Relaxed structures from a DFT study of Ir on Mo's site at the 1/2⟨111⟩ edge dislocation in Mo (Im-3m)

They can include metastable forms and reference structures, such as a clean host or a free molecule. Learned potentials proposed many of the starting structures, and made any amorphous part.

The defect in the dipole's cell (IrMo608), relaxed in PBEsol with the first 428 atoms held:
609
Lattice="39.4671 0 0 0.48 30.9928 -2.5555 0 0 7.6665" pbc="T T T"
Mo 0.737 15.525 -1.279
Mo 19.166 15.548 -1.276
Mo 3.352 15.666 -1.283
Mo 16.553 15.688 -1.271
Mo 5.978 15.79 -1.285
Mo 13.926 15.808 -1.269
Mo 8.623 15.868 -1.281
Mo 11.278 15.875 -1.274
Mo 19.305 20.083 -1.265
Mo 3.249 20.169 -1.292
Mo 16.651 20.191 -1.264
Mo 5.921 20.255 -1.288
Mo 8.605 20.305 -1.281
Mo 11.294 20.31 -1.274
Mo 13.979 20.27 -1.267
Mo 19.516 24.539 -1.283
Mo 3.116 24.606 -1.279
Mo 16.776 24.633 -1.279
Mo 5.853 24.684 -1.278
Mo 8.585 24.732 -1.278
Mo 11.314 24.739 -1.277
Mo 14.043 24.704 -1.277
Mo 39.632 28.833 -1.274
Mo 19.711 28.874 -1.284
Mo 2.982 28.958 -1.275
Mo 16.897 29.002 -1.282
Mo 5.782 29.067 -1.276
Mo 8.563 29.141 -1.276
Mo 14.105 29.103 -1.283
Mo 11.332 29.156 -1.281
Mo 7.921 9.15 -0.061
Mo 0.536 0.027 -0.001
Mo 17.433 0.123 -0.001
Mo 3.369 0.162 -0.002
Mo 6.193 0.287 -0.003
Mo 14.602 0.259 -0.001
Mo 8.998 0.365 -0.001
Mo 11.792 0.355 -0.001
Mo 26 4.092 0.002
Mo 28.751 4.053 -0.001
Mo 31.499 4.063 -0.003
Mo 34.255 4.121 -0.004
Mo 23.237 4.174 0.003
Mo 37.024 4.211 -0.005
Mo 0.342 4.321 -0.009
Mo 20.457 4.281 0.006
Mo 3.151 4.448 -0.015
Mo 17.654 4.41 0.012
Mo 6.005 4.602 -0.018
Mo 14.806 4.567 0.015
Mo 11.882 4.737 0
Mo 8.942 4.756 -0.001
Mo 26.061 8.509 -0.007
Mo 28.769 8.474 -0.003
Mo 31.477 8.481 0.001
Mo 34.185 8.527 0.005
Mo 23.36 8.578 -0.009
Mo 36.887 8.604 0.007
Mo 20.668 8.673 -0.008
Mo 39.581 8.703 0.005
Mo 2.783 8.817 0
Mo 17.996 8.785 -0.003
Mo 15.368 8.926 0.015
Mo 5.402 8.957 -0.021
Mo 10.372 9.237 0.008
Mo 23.472 13.054 -0.015
Mo 20.845 13.179 -0.012
Mo 39.395 13.207 0.009
Mo 2.541 13.349 0.006
Mo 18.233 13.32 -0.008
Mo 5.145 13.5 0.004
Mo 15.631 13.474 -0.004
Mo 7.76 13.626 0.002
Mo 13.021 13.609 -0.001
Mo 10.391 13.67 0
Mo 2.426 17.883 -0.013
Mo 18.353 17.864 0.012
Mo 5.066 17.995 -0.012
Mo 15.719 17.981 0.014
Mo 7.724 18.072 -0.007
Mo 10.396 18.096 0.002
Mo 13.065 18.064 0.01
Mo 2.286 22.367 -0.008
Mo 15.813 22.448 0.007
Mo 18.508 22.36 0.006
Mo 4.986 22.452 -0.007
Mo 7.693 22.509 -0.004
Mo 10.401 22.529 0.001
Mo 13.109 22.507 0.004
Mo 2.124 26.756 0.004
Mo 18.688 26.756 -0.007
Mo 4.898 26.854 0.002
Mo 7.657 26.924 0.001
Mo 10.407 26.95 0
Mo 13.156 26.926 -0.003
Mo 15.914 26.857 -0.004
Mo 24.531 30.783 -0.001
Mo 21.696 30.924 -0.001
Mo 38.594 30.931 -0.001
Mo 12.836 9.119 0.058
Mo 4.847 6.682 1.25
Mo 7.726 6.818 1.226
Mo 30.587 1.847 1.276
Mo 25.041 1.926 1.281
Mo 27.819 1.855 1.279
Mo 33.362 1.905 1.274
Mo 22.242 2.038 1.281
Mo 36.157 2.006 1.274
Mo 38.969 2.127 1.272
Mo 19.421 2.17 1.283
Mo 2.33 2.26 1.269
Mo 16.58 2.319 1.285
Mo 5.179 2.408 1.269
Mo 8.033 2.543 1.271
Mo 13.721 2.477 1.281
Mo 10.875 2.571 1.279
Mo 25.12 6.316 1.276
Mo 27.85 6.268 1.276
Mo 30.578 6.262 1.276
Mo 33.309 6.298 1.277
Mo 22.385 6.396 1.278
Mo 36.044 6.367 1.277
Mo 19.643 6.496 1.283
Mo 38.785 6.46 1.275
Mo 2.066 6.567 1.267
Mo 16.886 6.612 1.296
Mo 14.068 6.742 1.31
Mo 11.056 6.852 1.3
Mo 27.882 10.699 1.27
Mo 30.571 10.69 1.277
Mo 33.258 10.725 1.284
Mo 22.534 10.842 1.262
Mo 25.2 10.752 1.264
Mo 35.934 10.801 1.29
Mo 38.594 10.906 1.29
Mo 1.764 11.03 1.288
Mo 19.887 10.957 1.265
Mo 17.268 11.093 1.27
Mo 4.369 11.178 1.281
Mo 14.681 11.264 1.281
Mo 6.945 11.353 1.271
Mo 12.107 11.42 1.286
Mo 9.524 11.462 1.274
Mo 20.036 15.499 1.276
Mo 1.608 15.573 1.275
Mo 17.425 15.642 1.284
Mo 4.225 15.71 1.271
Mo 6.857 15.822 1.271
Mo 14.804 15.772 1.287
Mo 9.509 15.879 1.276
Mo 12.163 15.86 1.284
Mo 4.138 20.201 1.263
Mo 14.872 20.248 1.29
Mo 17.538 20.157 1.291
Mo 6.814 20.276 1.27
Mo 9.502 20.311 1.276
Mo 12.19 20.302 1.284
Mo 4.029 24.635 1.277
Mo 17.689 24.604 1.276
Mo 6.765 24.704 1.276
Mo 9.495 24.739 1.278
Mo 12.223 24.732 1.278
Mo 14.953 24.684 1.278
Mo 20.653 28.828 1.27
Mo 1.106 28.876 1.282
Mo 3.917 28.997 1.28
Mo 17.833 28.961 1.272
Mo 6.712 29.097 1.28
Mo 12.255 29.145 1.275
Mo 15.033 29.074 1.272
Mo 9.486 29.154 1.278
Mo 37.95 4.246 2.55
Mo 1.275 4.361 2.545
Mo 4.096 4.495 2.539
Mo 6.971 4.659 2.537
Mo 26.964 8.493 2.55
Mo 21.564 8.639 2.547
Mo 24.26 8.552 2.547
Mo 6.254 9.014 2.521
Mo 8.748 9.203 2.507
Mo 21.718 13.135 2.542
Mo 19.102 13.271 2.546
Mo 3.303 17.923 2.542
Mo 5.95 18.025 2.544
Mo 3.185 22.398 2.547
Mo 5.887 22.475 2.549
Mo 19.617 26.718 2.547
Mo 1.48 0.072 2.554
Mo 18.378 0.075 2.554
Mo 4.312 0.206 2.554
Mo 15.544 0.216 2.554
Mo 7.13 0.321 2.553
Mo 12.727 0.331 2.556
Mo 9.93 0.373 2.554
Mo 24.16 4.143 2.558
Mo 26.917 4.074 2.557
Mo 29.666 4.051 2.554
Mo 32.417 4.078 2.552
Mo 35.176 4.148 2.552
Mo 21.386 4.243 2.561
Mo 18.592 4.365 2.566
Mo 15.761 4.51 2.57
Mo 12.871 4.684 2.567
Mo 9.923 4.78 2.555
Mo 29.671 8.472 2.554
Mo 32.38 8.492 2.558
Mo 35.087 8.55 2.561
Mo 37.787 8.635 2.562
Mo 1.008 8.739 2.56
Mo 18.882 8.746 2.551
Mo 3.665 8.86 2.552
Mo 16.235 8.876 2.562
Mo 13.665 9.045 2.599
Mo 11.18 9.222 2.593
Mo 37.646 13.12 2.566
Mo 0.801 13.253 2.564
Mo 3.409 13.399 2.561
Mo 16.498 13.422 2.551
Mo 6.015 13.547 2.559
Mo 13.892 13.569 2.553
Mo 8.635 13.652 2.557
Mo 11.269 13.661 2.556
Mo 19.227 17.82 2.566
Mo 16.6 17.945 2.569
Mo 13.952 18.041 2.567
Mo 8.614 18.086 2.55
Mo 11.287 18.092 2.56
Mo 19.405 22.326 2.561
Mo 16.712 22.421 2.562
Mo 8.596 22.52 2.553
Mo 11.304 22.526 2.557
Mo 14.012 22.491 2.56
Mo 3.05 26.791 2.558
Mo 16.837 26.826 2.55
Mo 5.819 26.882 2.557
Mo 8.574 26.938 2.556
Mo 11.323 26.948 2.554
Mo 14.074 26.907 2.552
Mo 36.706 30.841 2.555
Mo 22.642 30.876 2.555
Mo 39.539 30.976 2.555
Mo 28.742 1.844 3.833
Mo 25.969 1.896 3.836
Mo 31.511 1.86 3.83
Mo 34.292 1.935 3.829
Mo 23.177 1.997 3.836
Mo 37.092 2.045 3.829
Mo 20.364 2.124 3.837
Mo 0.443 2.17 3.827
Mo 3.277 2.308 3.824
Mo 17.53 2.267 3.84
Mo 14.674 2.425 3.839
Mo 6.132 2.458 3.825
Mo 8.98 2.568 3.826
Mo 11.822 2.555 3.837
Mo 26.031 6.296 3.831
Mo 28.759 6.262 3.831
Mo 31.488 6.269 3.831
Mo 34.22 6.318 3.832
Mo 23.297 6.366 3.832
Mo 36.957 6.397 3.832
Mo 0.233 6.494 3.828
Mo 20.558 6.461 3.835
Mo 2.987 6.605 3.816
Mo 17.809 6.572 3.845
Mo 5.788 6.724 3.801
Mo 8.73 6.847 3.791
Mo 26.093 10.73 3.821
Mo 28.778 10.691 3.827
Mo 31.467 10.697 3.834
Mo 34.152 10.747 3.842
Mo 23.421 10.809 3.817
Mo 36.823 10.834 3.845
Mo 20.767 10.916 3.819
Mo 39.476 10.945 3.845
Mo 18.138 11.045 3.824
Mo 2.636 11.076 3.842
Mo 5.231 11.236 3.833
Mo 15.54 11.203 3.832
Mo 7.805 11.399 3.826
Mo 12.967 11.376 3.841
Mo 10.387 11.468 3.835
Mo 20.905 15.451 3.829
Mo 2.48 15.62 3.828
Mo 18.296 15.595 3.837
Mo 15.679 15.732 3.841
Mo 5.101 15.752 3.825
Mo 7.739 15.848 3.828
Mo 13.045 15.837 3.841
Mo 10.394 15.881 3.835
Mo 2.362 20.134 3.819
Mo 18.423 20.121 3.846
Mo 5.028 20.23 3.821
Mo 15.762 20.221 3.846
Mo 7.709 20.293 3.827
Mo 10.398 20.313 3.834
Mo 13.085 20.288 3.841
Mo 2.202 24.575 3.833
Mo 18.602 24.572 3.83
Mo 4.942 24.661 3.832
Mo 7.675 24.72 3.832
Mo 10.405 24.741 3.833
Mo 13.133 24.72 3.833
Mo 15.864 24.66 3.832
Mo 21.598 28.781 3.825
Mo 2.045 28.918 3.836
Mo 18.771 28.919 3.827
Mo 4.851 29.034 3.835
Mo 15.964 29.04 3.828
Mo 7.638 29.122 3.835
Mo 13.179 29.128 3.829
Mo 10.409 29.159 3.832
Mo 15.018 6.695 3.86
Mo 12.106 6.833 3.881
Mo 19.324 0.027 5.11
Mo 2.425 0.117 5.11
Mo 5.254 0.248 5.109
Mo 16.488 0.17 5.109
Mo 8.065 0.348 5.109
Mo 13.663 0.298 5.111
Mo 10.86 0.369 5.109
Mo 25.081 4.116 5.113
Mo 27.834 4.061 5.111
Mo 30.582 4.054 5.108
Mo 33.335 4.097 5.107
Mo 22.313 4.207 5.115
Mo 36.099 4.179 5.106
Mo 19.526 4.322 5.119
Mo 38.878 4.283 5.103
Mo 2.211 4.403 5.099
Mo 5.047 4.546 5.093
Mo 16.71 4.458 5.126
Mo 13.843 4.626 5.127
Mo 7.948 4.712 5.099
Mo 10.895 4.772 5.108
Mo 25.16 8.528 5.103
Mo 27.866 8.482 5.106
Mo 30.574 8.474 5.11
Mo 33.283 8.508 5.114
Mo 22.462 8.607 5.102
Mo 35.988 8.576 5.117
Mo 19.774 8.708 5.104
Mo 38.685 8.668 5.117
Mo 1.898 8.776 5.114
Mo 17.114 8.829 5.112
Mo 4.54 8.907 5.101
Mo 14.512 8.981 5.139
Mo 7.095 9.082 5.061
Mo 9.574 9.234 5.087
Mo 22.594 13.093 5.096
Mo 19.972 13.224 5.099
Mo 38.521 13.163 5.121
Mo 1.672 13.3 5.119
Mo 4.277 13.45 5.115
Mo 17.365 13.37 5.104
Mo 14.762 13.523 5.107
Mo 6.886 13.59 5.114
Mo 12.146 13.64 5.111
Mo 9.513 13.667 5.112
Mo 1.55 17.84 5.099
Mo 20.099 17.774 5.12
Mo 17.478 17.906 5.124
Mo 4.184 17.96 5.098
Mo 14.837 18.013 5.123
Mo 6.836 18.051 5.101
Mo 9.504 18.094 5.109
Mo 12.177 18.081 5.118
Mo 4.085 22.426 5.103
Mo 17.611 22.392 5.118
Mo 6.79 22.494 5.105
Mo 9.499 22.527 5.11
Mo 12.207 22.519 5.113
Mo 14.913 22.471 5.117
Mo 1.196 26.72 5.116
Mo 20.548 26.677 5.101
Mo 3.974 26.824 5.113
Mo 17.761 26.792 5.105
Mo 6.739 26.905 5.112
Mo 9.491 26.947 5.111
Mo 12.239 26.94 5.108
Mo 14.993 26.884 5.107
Mo 23.587 30.829 5.11
Mo 37.65 30.886 5.111
Mo 20.75 30.972 5.11
Mo 12.011 9.179 5.168
Mo 6.746 6.771 6.35
Mo 29.665 1.842 6.388
Mo 26.895 1.872 6.391
Mo 32.435 1.88 6.385
Mo 24.11 1.959 6.391
Mo 35.223 1.969 6.385
Mo 21.304 2.08 6.392
Mo 38.03 2.085 6.383
Mo 1.385 2.214 6.382
Mo 18.477 2.218 6.394
Mo 4.227 2.357 6.38
Mo 15.628 2.372 6.396
Mo 7.084 2.505 6.384
Mo 12.77 2.521 6.391
Mo 9.927 2.575 6.386
Mo 24.209 6.34 6.387
Mo 26.94 6.28 6.386
Mo 29.668 6.26 6.387
Mo 32.398 6.281 6.387
Mo 35.132 6.341 6.387
Mo 21.472 6.427 6.389
Mo 37.871 6.428 6.387
Mo 1.149 6.53 6.381
Mo 18.727 6.533 6.397
Mo 3.913 6.644 6.367
Mo 15.956 6.653 6.412
Mo 13.098 6.794 6.433
Mo 9.837 6.851 6.375
Mo 26.987 10.712 6.378
Mo 29.674 10.688 6.385
Mo 32.363 10.709 6.392
Mo 24.31 10.779 6.374
Mo 35.044 10.772 6.399
Mo 21.649 10.878 6.373
Mo 37.71 10.868 6.401
Mo 0.888 10.987 6.401
Mo 19.011 11 6.377
Mo 3.505 11.125 6.396
Mo 16.403 11.146 6.383
Mo 6.089 11.297 6.385
Mo 13.826 11.325 6.396
Mo 8.665 11.438 6.381
Mo 11.248 11.452 6.396
Mo 29.689 19.52 -1.267
Mo 27.118 19.645 -1.3
Mo 32.269 19.614 -1.279
Mo 24.543 19.81 -1.28
Mo 34.851 19.761 -1.27
Mo 37.444 19.922 -1.283
Mo 21.938 19.955 -1.272
Mo 0.599 20.057 -1.291
Mo 31.282 24.066 -1.271
Mo 27.881 24.184 -1.335
Mo 25.033 24.314 -1.309
Mo 22.258 24.427 -1.292
Mo 37.086 24.401 -1.258
Mo 39.841 24.51 -1.273
Mo 28.25 28.443 -1.286
Mo 31.083 28.416 -1.275
Mo 33.927 28.527 -1.273
Mo 25.393 28.584 -1.286
Mo 22.539 28.736 -1.287
Mo 36.79 28.692 -1.27
Mo 34.284 24.283 -1.231
Mo 28.936 21.793 -0.133
Mo 28.784 12.91 -0.007
Mo 31.457 12.917 0.004
Mo 26.12 12.963 -0.013
Mo 34.122 12.975 0.01
Mo 36.768 13.078 0.013
Mo 28.799 17.333 0.006
Mo 26.186 17.447 -0.001
Mo 31.439 17.352 -0.001
Mo 34.058 17.457 -0.006
Mo 23.58 17.584 0.001
Mo 36.667 17.598 -0.003
Mo 20.973 17.729 0.007
Mo 39.273 17.747 -0.009
Mo 26.437 21.977 -0.048
Mo 23.844 22.128 -0.01
Mo 36.419 22.141 0.011
Mo 21.193 22.251 0.001
Mo 39.07 22.265 -0.004
Mo 30.136 26.188 -0.006
Mo 27.179 26.335 -0.017
Mo 33.063 26.308 0.012
Mo 24.298 26.5 -0.021
Mo 35.971 26.506 0.018
Mo 21.478 26.636 -0.012
Mo 38.797 26.643 0.01
Mo 30.144 30.621 -0.002
Mo 27.349 30.671 -0.003
Mo 32.938 30.671 0.001
Mo 35.756 30.792 0
Mo 31.362 21.783 0.089
Mo 33.833 21.979 0.055
Mo 28.936 24.128 1.223
Mo 25.983 24.272 1.24
Mo 27.909 15.148 1.271
Mo 30.564 15.117 1.277
Mo 25.27 15.235 1.269
Mo 33.215 15.178 1.285
Mo 35.847 15.289 1.284
Mo 22.649 15.36 1.271
Mo 38.465 15.427 1.28
Mo 30.559 19.531 1.28
Mo 27.983 19.608 1.26
Mo 33.136 19.65 1.293
Mo 25.407 19.752 1.269
Mo 35.712 19.818 1.28
Mo 22.812 19.909 1.282
Mo 20.188 20.042 1.288
Mo 38.314 19.97 1.268
Mo 1.48 20.097 1.264
Mo 32.32 24.151 1.335
Mo 35.22 24.32 1.309
Mo 23.179 24.387 1.256
Mo 38.007 24.437 1.292
Mo 1.289 24.544 1.279
Mo 20.428 24.502 1.271
Mo 29.199 28.419 1.271
Mo 32.028 28.441 1.283
Mo 26.349 28.531 1.272
Mo 34.88 28.582 1.282
Mo 23.488 28.686 1.268
Mo 37.739 28.742 1.285
Mo 27.006 12.939 2.544
Mo 24.354 13.023 2.541
Mo 32.324 17.356 2.548
Mo 0.678 17.794 2.545
Mo 29.735 21.77 2.495
Mo 27.272 21.91 2.482
Mo 24.717 22.083 2.535
Mo 0.494 22.3 2.55
Mo 28.17 26.268 2.543
Mo 25.248 26.45 2.533
Mo 22.413 26.592 2.539
Mo 29.675 12.907 2.552
Mo 32.348 12.929 2.562
Mo 35.006 13.006 2.567
Mo 29.685 17.341 2.557
Mo 27.061 17.411 2.559
Mo 24.449 17.536 2.556
Mo 34.933 17.499 2.554
Mo 37.536 17.649 2.551
Mo 21.844 17.682 2.561
Mo 34.684 22.038 2.587
Mo 22.081 22.214 2.554
Mo 37.299 22.185 2.558
Mo 31.101 26.2 2.558
Mo 34.049 26.385 2.571
Mo 36.917 26.555 2.571
Mo 39.731 26.683 2.563
Mo 28.284 30.644 2.553
Mo 31.075 30.627 2.554
Mo 25.472 30.744 2.553
Mo 33.876 30.708 2.557
Mo 32.169 21.836 2.695
Mo 28.793 15.131 3.827
Mo 31.448 15.133 3.836
Mo 26.147 15.2 3.823
Mo 34.097 15.207 3.842
Mo 23.521 15.316 3.825
Mo 36.721 15.334 3.839
Mo 39.336 15.476 3.834
Mo 31.429 19.545 3.824
Mo 28.847 19.58 3.835
Mo 26.265 19.7 3.821
Mo 34 19.696 3.85
Mo 23.679 19.861 3.833
Mo 36.578 19.874 3.83
Mo 21.065 19.999 3.842
Mo 39.19 20.015 3.822
Mo 30.024 24.077 3.831
Mo 26.937 24.235 3.776
Mo 24.105 24.35 3.806
Mo 21.343 24.465 3.823
Mo 38.927 24.475 3.841
Mo 30.142 28.411 3.83
Mo 27.3 28.483 3.827
Mo 32.976 28.478 3.839
Mo 24.439 28.636 3.823
Mo 35.837 28.639 3.839
Mo 38.686 28.788 3.839
Mo 33.339 24.215 3.887
Mo 36.162 24.362 3.857
Mo 28.072 21.883 5.019
Mo 27.895 12.923 5.101
Mo 30.566 12.908 5.111
Mo 25.235 12.99 5.097
Mo 33.235 12.95 5.12
Mo 35.889 13.04 5.123
Mo 30.563 17.336 5.11
Mo 27.93 17.37 5.109
Mo 33.19 17.408 5.111
Mo 25.316 17.489 5.11
Mo 35.801 17.547 5.109
Mo 22.712 17.634 5.114
Mo 38.403 17.7 5.104
Ir 30.556 21.682 5.124
Mo 25.571 22.033 5.079
Mo 35.563 22.091 5.131
Mo 22.967 22.173 5.106
Mo 38.18 22.227 5.11
Mo 1.391 22.335 5.104
Mo 20.299 22.288 5.114
Mo 29.155 26.211 5.11
Mo 32.084 26.238 5.114
Mo 26.208 26.395 5.086
Mo 35.014 26.45 5.131
Mo 23.354 26.547 5.093
Mo 37.859 26.6 5.124
Mo 29.216 30.628 5.109
Mo 32.005 30.645 5.111
Mo 26.412 30.704 5.108
Mo 34.814 30.747 5.112
Mo 33.043 21.938 5.196
Mo 29.679 15.123 6.386
Mo 27.026 15.168 6.379
Mo 32.333 15.152 6.394
Mo 34.973 15.247 6.398
Mo 24.395 15.274 6.38
Mo 21.777 15.406 6.383
Mo 37.593 15.38 6.393
